Relaxed structures from a DFT study of Si on In's site at the In core of the 90° Shockley partial in InP (F-43m)

They can include metastable forms and reference structures, such as a clean host or a free molecule. Learned potentials proposed many of the starting structures, and made any amorphous part.

The defect in the dipole's cell (In287P288Si, net moment 1 μB), relaxed in r2SCAN:
576
Lattice="20.4103 -20.5032 0.021 22.9027 20.5032 -0.0398 0 0 16.707" pbc="T T T"
In 18.696 -13.239 0.01
P 11.415 -10.665 0.025
P 18.672 -10.677 0.007
P 21.136 -7.263 0.003
P 28.306 -7.284 -0.002
In 8.949 -6.37 0.019
In 23.545 -6.4 -0.001
In 30.703 -6.437 0.017
P 30.776 -3.878 0.001
P 37.684 -3.937 -0.002
P 8.856 -3.811 0.019
P 23.692 -3.841 -0.005
In 3.962 -2.979 0.012
In 18.933 -2.99 -0.002
P 19.363 -0.455 -0.007
In 1.108 0.426 0.012
P 36.878 2.934 -0.004
P 22.064 2.989 -0.012
In 39.289 3.849 -0.023
In 17.394 3.91 -0.01
In 24.487 3.861 -0.015
P 17.446 6.448 0.001
P 24.599 6.418 -0.008
P 31.881 6.36 0.035
In 19.84 7.286 -0.007
In 27.022 7.264 -0.002
In 34.304 7.251 -0.005
P 12.621 9.736 -0.018
P 19.842 9.835 0
P 27.053 9.827 -0.006
In 15.022 10.6 0.026
In 22.24 10.694 -0.011
In 29.472 10.686 0.007
P 22.184 13.25 -0.015
P 29.438 13.252 -0.013
In 17.379 14.019 -0.007
In 24.588 14.104 -0.019
P 24.456 16.66 -0.033
In 19.629 17.49 -0.028
P 3.533 -0.441 0.076
In 8.247 0.432 0.054
In 31.87 3.776 0.103
P 14.994 13.149 0.077
In 14.574 0.601 0.197
In 33.175 -3.073 0.264
P 33.923 -0.62 0.878
In 12.06 0.633 1.398
P 36.001 -0.621 1.77
P 11.317 3.134 1.799
P 12.757 -3.715 1.939
In 12.672 -6.298 2.037
P 30.039 -0.5 1.998
In 25.383 0.44 1.992
P 4.454 2.984 2.043
In 6.815 3.916 2.023
In 13.759 3.959 1.997
In 9.071 7.224 2.023
P 17.629 -17.508 2.095
In 20.037 -16.649 2.099
P 19.912 -14.094 2.096
P 27.079 -14.055 2.06
In 15.026 -13.267 2.102
In 22.314 -13.238 2.094
P 15.034 -10.684 2.097
P 22.284 -10.683 2.089
P 29.465 -10.734 2.051
In 31.861 -9.907 2.084
In 10.213 -9.761 2.118
In 17.461 -9.825 2.098
In 24.681 -9.819 2.089
P 31.846 -7.374 2.084
P 17.516 -7.257 2.102
P 24.721 -7.267 2.086
P 10.23 -7.171 2.106
In 19.943 -6.406 2.094
In 27.124 -6.43 2.082
P 27.227 -3.874 2.073
P 5.228 -3.806 2.11
P 20.098 -3.846 2.1
In 36.515 -3.129 2.103
In 22.523 -2.969 2.081
In 29.623 -3.039 2.085
In 7.65 -2.903 2.137
In 15.285 -2.935 2.059
P 15.903 -0.445 2.122
P 22.939 -0.429 2.061
In 4.789 0.43 2.13
In 18.278 0.422 2.106
In 40.845 0.443 2.05
P 18.498 2.98 2.082
P 25.703 2.988 2.062
In 35.544 3.715 2.085
In 28.164 3.819 2.069
In 20.896 3.853 2.084
P 35.506 6.318 2.071
P 21.005 6.41 2.084
P 28.242 6.39 2.08
P 13.841 6.48 2.085
In 30.677 7.24 2.128
In 16.254 7.267 2.09
In 23.408 7.279 2.083
P 16.241 9.806 2.109
P 23.437 9.839 2.081
P 30.704 9.825 2.095
In 18.634 10.664 2.088
In 25.849 10.699 2.082
P 18.581 13.213 2.09
P 25.814 13.263 2.074
In 20.968 14.085 2.075
In 28.23 14.133 2.08
P 20.836 16.639 2.06
In 23.222 17.509 2.053
P 22.843 20.056 2.053
In 34.227 -6.538 2.21
P 7.251 -0.351 2.245
P 33.033 2.878 2.24
P 34.166 -4.005 2.382
In 32.357 0.398 2.635
P 12.284 -0.361 3.812
In 28.83 0.422 4.036
In 37.104 0.42 3.992
In 11.629 -2.847 4.075
P 26.441 -0.445 4.131
P 39.586 -0.439 4.078
P 14.864 2.978 4.086
P 7.88 3.095 4.141
In 17.273 3.83 4.143
In 39.288 3.837 4.138
In 10.247 3.959 4.062
P 10.267 6.487 4.121
P 24.439 16.649 4.145
In 19.641 17.527 4.139
P 21.257 -17.516 4.175
In 23.661 -16.662 4.166
P 16.276 -14.103 4.185
P 23.512 -14.11 4.175
In 18.694 -13.247 4.183
In 25.899 -13.248 4.177
P 11.419 -10.676 4.198
P 18.676 -10.686 4.181
P 25.859 -10.701 4.169
In 28.265 -9.9 4.151
In 13.832 -9.766 4.177
In 21.088 -9.831 4.179
P 28.258 -7.356 4.162
P 21.14 -7.272 4.177
P 13.86 -7.179 4.157
In 30.665 -6.593 4.178
In 16.311 -6.365 4.187
In 23.544 -6.403 4.172
In 9.028 -6.229 4.195
P 30.644 -4.073 4.156
P 37.705 -3.902 4.203
P 16.43 -3.8 4.195
P 23.686 -3.848 4.167
P 9.061 -3.616 4.199
In 3.938 -2.989 4.187
In 18.899 -2.967 4.181
In 26.094 -2.992 4.16
P 3.546 -0.443 4.174
P 19.351 -0.434 4.238
In 1.137 0.433 4.155
In 14.691 0.402 4.183
In 21.783 0.434 4.178
P 29.354 2.945 4.181
P 22.077 2.985 4.167
P 36.854 2.969 4.156
In 24.501 3.852 4.155
P 17.403 6.386 4.176
P 24.615 6.416 4.164
P 31.877 6.353 4.239
In 19.802 7.249 4.169
In 34.308 7.236 4.165
In 12.663 7.3 4.176
In 27.036 7.279 4.164
P 12.645 9.832 4.172
P 19.824 9.804 4.172
P 27.08 9.85 4.164
In 15.056 10.621 4.208
In 22.222 10.676 4.169
In 29.502 10.735 4.175
P 22.173 13.234 4.163
P 29.509 13.32 4.161
In 17.394 14.05 4.185
In 24.575 14.093 4.159
In 31.854 3.769 4.324
P 15.026 13.155 4.255
In 8.354 0.573 4.397
In 32.933 -3.118 4.462
P 32.251 -0.638 5.107
In 10.837 0.596 5.664
P 30.171 -0.638 5.948
P 36.131 -0.494 6.142
P 11.418 3.053 6.136
In 29.585 -3.129 6.231
In 40.833 0.432 6.16
In 25.353 0.453 6.247
P 18.449 2.98 6.241
In 20.866 3.838 6.243
In 13.811 3.863 6.217
In 28.128 3.851 6.243
P 13.84 6.416 6.239
In 9.066 7.277 6.226
In 23.401 7.263 6.249
P 25.801 13.241 6.245
In 20.973 14.096 6.25
In 28.214 14.104 6.243
P 20.838 16.653 6.231
In 23.225 17.523 6.233
P 22.866 20.075 6.205
P 17.615 -17.516 6.265
In 20.033 -16.663 6.264
P 19.907 -14.105 6.271
P 27.085 -14.067 6.273
In 22.313 -13.254 6.267
In 15.069 -13.221 6.274
P 15.051 -10.65 6.263
P 22.282 -10.695 6.266
P 29.456 -10.685 6.257
In 31.858 -9.871 6.286
In 10.215 -9.761 6.283
In 17.478 -9.813 6.268
In 24.679 -9.83 6.257
P 17.528 -7.252 6.261
P 24.71 -7.28 6.26
P 31.848 -7.336 6.292
P 10.229 -7.169 6.28
In 27.117 -6.465 6.255
In 19.953 -6.404 6.265
In 12.665 -6.282 6.26
P 27.193 -3.912 6.256
P 5.199 -3.845 6.266
P 20.104 -3.849 6.259
P 12.731 -3.689 6.257
In 22.528 -2.978 6.259
In 36.505 -3.038 6.273
In 7.609 -2.924 6.269
In 15.241 -2.906 6.301
P 6.984 -0.436 6.325
P 22.943 -0.44 6.263
In 4.618 0.424 6.304
In 18.102 0.433 6.305
P 4.388 2.983 6.257
P 25.682 2.999 6.256
In 35.638 3.842 6.281
In 6.757 3.89 6.259
P 20.994 6.398 6.255
P 28.232 6.413 6.261
P 35.555 6.407 6.257
In 16.235 7.251 6.268
In 30.664 7.267 6.304
P 16.245 9.796 6.293
P 23.431 9.824 6.254
P 30.7 9.844 6.27
In 18.638 10.652 6.263
In 25.843 10.68 6.252
P 18.593 13.202 6.263
In 34.24 -6.521 6.358
P 15.634 -0.365 6.412
P 33.218 2.938 6.42
P 34.189 -3.983 6.466
In 33.83 0.451 6.813
P 10.577 -0.421 8.04
In 29.121 0.426 8.182
In 37.357 0.399 8.185
In 25.892 -13.198 8.344
P 25.876 -10.653 8.348
In 28.28 -9.822 8.344
P 13.885 -7.209 8.33
P 16.477 -3.833 8.347
P 23.695 -3.843 8.349
In 26.106 -2.974 8.341
In 11.27 -2.894 8.261
P 19.347 -0.446 8.343
P 26.631 -0.444 8.261
P 39.752 -0.45 8.291
In 21.755 0.441 8.329
P 36.886 2.938 8.349
P 7.936 2.98 8.32
P 22.045 2.991 8.342
P 29.39 2.971 8.307
P 14.98 3.11 8.336
In 39.3 3.85 8.33
In 10.291 3.894 8.275
In 17.361 3.901 8.347
In 24.473 3.86 8.339
P 10.263 6.438 8.299
P 24.595 6.416 8.345
In 12.662 7.257 8.323
In 19.833 7.283 8.346
In 34.305 7.256 8.348
P 12.653 9.794 8.335
P 27.051 9.826 8.347
In 22.239 10.693 8.343
P 22.184 13.25 8.339
P 29.439 13.252 8.341
In 17.393 14.034 8.346
In 24.587 14.104 8.335
P 24.457 16.661 8.321
In 19.637 17.498 8.326
P 21.223 -17.521 8.363
In 23.615 -16.657 8.362
P 16.283 -14.091 8.365
P 23.513 -14.099 8.358
In 18.702 -13.241 8.363
P 11.414 -10.659 8.378
P 18.678 -10.678 8.36
In 13.837 -9.786 8.355
In 21.093 -9.827 8.356
P 21.141 -7.266 8.356
P 28.307 -7.273 8.352
In 8.949 -6.361 8.373
In 16.33 -6.389 8.352
In 23.551 -6.403 8.353
In 30.705 -6.43 8.37
P 30.779 -3.87 8.354
P 37.692 -3.924 8.351
P 8.853 -3.803 8.373
In 3.964 -2.98 8.365
In 18.925 -2.983 8.351
P 3.539 -0.44 8.43
In 1.115 0.427 8.367
In 8.184 0.404 8.392
P 17.441 6.442 8.355
P 31.882 6.362 8.389
In 27.019 7.263 8.351
P 19.842 9.833 8.354
In 15.048 10.634 8.379
In 29.471 10.687 8.361
P 15.008 13.177 8.431
In 31.871 3.777 8.457
In 33.179 -3.07 8.618
In 14.533 0.596 8.556
P 33.928 -0.615 9.232
In 12.051 0.603 9.841
P 36.004 -0.618 10.116
P 12.744 -3.691 10.295
In 25.381 0.438 10.342
P 27.086 -14.055 10.417
In 22.32 -13.244 10.447
P 15.035 -10.681 10.445
P 22.29 -10.687 10.444
P 29.456 -10.684 10.43
In 31.863 -9.891 10.434
In 17.462 -9.823 10.448
In 24.688 -9.822 10.442
P 31.849 -7.359 10.44
P 24.724 -7.27 10.441
In 19.944 -6.405 10.444
In 27.129 -6.437 10.443
In 12.667 -6.278 10.391
P 27.23 -3.879 10.43
P 20.097 -3.844 10.448
In 22.523 -2.97 10.431
In 29.625 -3.039 10.441
In 15.277 -2.922 10.416
P 30.041 -0.5 10.351
P 22.936 -0.429 10.409
In 40.851 0.447 10.406
P 4.395 2.978 10.428
P 11.411 3.045 10.4
P 18.471 2.986 10.448
P 25.701 2.987 10.41
In 35.546 3.717 10.437
In 28.162 3.819 10.42
In 6.747 3.907 10.368
In 13.774 3.949 10.406
In 20.875 3.852 10.441
P 35.508 6.32 10.423
P 21 6.409 10.437
P 28.242 6.39 10.432
P 13.846 6.479 10.429
In 9.067 7.283 10.374
In 16.252 7.269 10.442
In 23.404 7.277 10.436
P 23.435 9.837 10.435
P 30.704 9.827 10.449
In 18.64 10.667 10.444
In 25.847 10.697 10.435
P 18.586 13.217 10.445
P 25.812 13.26 10.427
In 20.972 14.088 10.43
In 28.227 14.129 10.433
P 20.839 16.643 10.414
In 23.225 17.512 10.408
P 22.849 20.06 10.41
P 17.636 -17.505 10.453
In 20.047 -16.65 10.461
P 19.916 -14.095 10.451
In 15.028 -13.265 10.453
In 10.213 -9.755 10.472
P 17.516 -7.255 10.451
P 10.229 -7.164 10.462
P 5.224 -3.812 10.466
In 36.518 -3.126 10.456
In 7.646 -2.916 10.502
P 15.894 -0.432 10.478
In 4.787 0.432 10.492
In 18.27 0.428 10.464
In 30.676 7.241 10.481
P 16.248 9.81 10.463
In 34.23 -6.529 10.565
P 7.242 -0.374 10.615
P 33.035 2.879 10.592
P 34.168 -3.997 10.739
In 32.359 0.399 10.991
P 12.297 -0.37 12.252
In 37.098 0.42 12.349
P 39.582 -0.439 12.428
In 28.83 0.421 12.388
P 16.276 -14.103 12.536
P 23.511 -14.109 12.538
In 18.694 -13.247 12.535
In 25.897 -13.246 12.519
P 11.419 -10.676 12.549
P 18.676 -10.686 12.531
P 25.859 -10.7 12.531
In 28.265 -9.901 12.538
In 13.832 -9.767 12.525
In 21.088 -9.831 12.528
P 28.258 -7.358 12.534
P 21.14 -7.272 12.527
P 13.861 -7.18 12.503
In 30.665 -6.594 12.537
In 16.311 -6.366 12.536
In 23.544 -6.403 12.524
P 30.643 -4.074 12.514
P 16.431 -3.801 12.543
P 23.685 -3.848 12.518
In 3.939 -2.987 12.543
In 18.9 -2.968 12.531
In 26.094 -2.992 12.512
In 11.633 -2.854 12.457
P 3.548 -0.441 12.541
P 26.441 -0.445 12.481
In 1.138 0.433 12.517
In 21.788 0.434 12.529
P 29.354 2.944 12.531
P 14.86 2.98 12.51
P 22.079 2.986 12.514
P 36.854 2.969 12.509
P 7.862 3.115 12.489
In 17.27 3.831 12.533
In 39.288 3.837 12.492
In 24.502 3.853 12.504
In 10.237 3.955 12.5
P 17.404 6.387 12.531
P 24.615 6.416 12.516
P 10.27 6.484 12.467
In 19.803 7.249 12.524
In 34.308 7.236 12.517
In 12.665 7.303 12.51
In 27.036 7.279 12.517
P 12.645 9.834 12.521
P 19.825 9.805 12.529
P 27.08 9.851 12.518
In 22.223 10.677 12.524
In 29.502 10.736 12.529
P 22.174 13.235 12.518
P 29.51 13.321 12.515
In 17.394 14.05 12.538
In 24.576 14.094 12.513
P 24.44 16.65 12.501
In 19.64 17.527 12.493
P 21.256 -17.516 12.55
In 23.659 -16.661 12.558
In 9.029 -6.229 12.554
P 37.704 -3.901 12.557
P 9.063 -3.616 12.565
P 19.357 -0.436 12.587
In 14.711 0.403 12.558
P 31.877 6.353 12.591
In 15.056 10.622 12.556
P 15.026 13.155 12.608
In 8.335 0.604 12.741
In 31.854 3.769 12.675
In 32.932 -3.118 12.819
P 32.248 -0.638 13.462
In 10.799 0.622 14.046
P 30.168 -0.638 14.303
P 36.125 -0.498 14.497
In 40.824 0.43 14.516
P 17.608 -17.518 14.624
In 20.023 -16.662 14.627
P 19.902 -14.104 14.627
P 27.076 -14.057 14.632
In 15.068 -13.223 14.625
In 22.306 -13.248 14.622
P 15.05 -10.654 14.612
P 22.275 -10.691 14.621
P 29.467 -10.738 14.635
In 31.856 -9.886 14.638
In 10.216 -9.766 14.636
In 17.476 -9.815 14.618
In 24.671 -9.827 14.611
P 31.844 -7.351 14.649
P 17.529 -7.255 14.611
P 24.706 -7.277 14.615
P 10.231 -7.176 14.635
In 27.112 -6.459 14.616
In 19.953 -6.406 14.615
In 12.672 -6.305 14.616
P 20.105 -3.85 14.608
P 27.19 -3.907 14.613
P 5.209 -3.831 14.622
P 12.746 -3.718 14.617
In 29.583 -3.13 14.586
In 22.529 -2.978 14.61
In 36.501 -3.043 14.628
In 7.617 -2.901 14.634
P 22.947 -0.44 14.614
In 25.356 0.455 14.599
P 4.438 2.989 14.643
P 18.477 2.974 14.604
P 25.685 3 14.604
In 20.888 3.84 14.598
In 35.634 3.84 14.633
In 6.804 3.912 14.622
In 13.779 3.881 14.623
In 28.13 3.851 14.594
P 13.839 6.423 14.582
P 21 6.4 14.609
P 28.232 6.414 14.613
P 35.554 6.404 14.609
In 9.072 7.216 14.576
In 16.242 7.252 14.62
In 23.407 7.266 14.603
P 16.238 9.795 14.645
P 23.435 9.827 14.608
P 30.7 9.843 14.624
In 18.634 10.652 14.617
In 25.847 10.685 14.605
P 18.59 13.2 14.617
P 25.807 13.247 14.599
In 20.97 14.094 14.604
In 28.22 14.114 14.596
P 20.835 16.651 14.585
In 23.222 17.522 14.587
P 22.858 20.072 14.559
In 34.235 -6.53 14.712
In 15.252 -2.919 14.657
P 7.005 -0.396 14.708
In 4.624 0.425 14.668
In 18.124 0.427 14.663
P 11.314 3.137 14.731
In 30.665 7.266 14.657
P 34.185 -3.991 14.821
P 15.662 -0.38 14.773
P 33.215 2.937 14.772
In 33.823 0.448 15.171
P 10.59 -0.47 16.374
In 29.12 0.428 16.535
In 37.35 0.395 16.542
In 11.284 -2.942 16.616
P 39.744 -0.457 16.645
P 26.63 -0.439 16.616
Si 10.291 3.913 16.628
P 21.231 -17.52 16.717
In 23.621 -16.652 16.719
P 16.278 -14.092 16.719
P 23.507 -14.095 16.712
In 25.881 -13.19 16.701
P 25.87 -10.649 16.703
In 13.84 -9.799 16.709
In 21.086 -9.823 16.71
In 28.279 -9.834 16.697
P 13.892 -7.226 16.685
In 16.334 -6.4 16.706
P 16.487 -3.845 16.701
In 26.101 -2.967 16.695
In 21.767 0.44 16.684
P 29.389 2.972 16.661
P 8.174 3.081 16.671
P 15.015 3.111 16.683
P 10.257 6.208 16.651
In 12.652 7.192 16.676
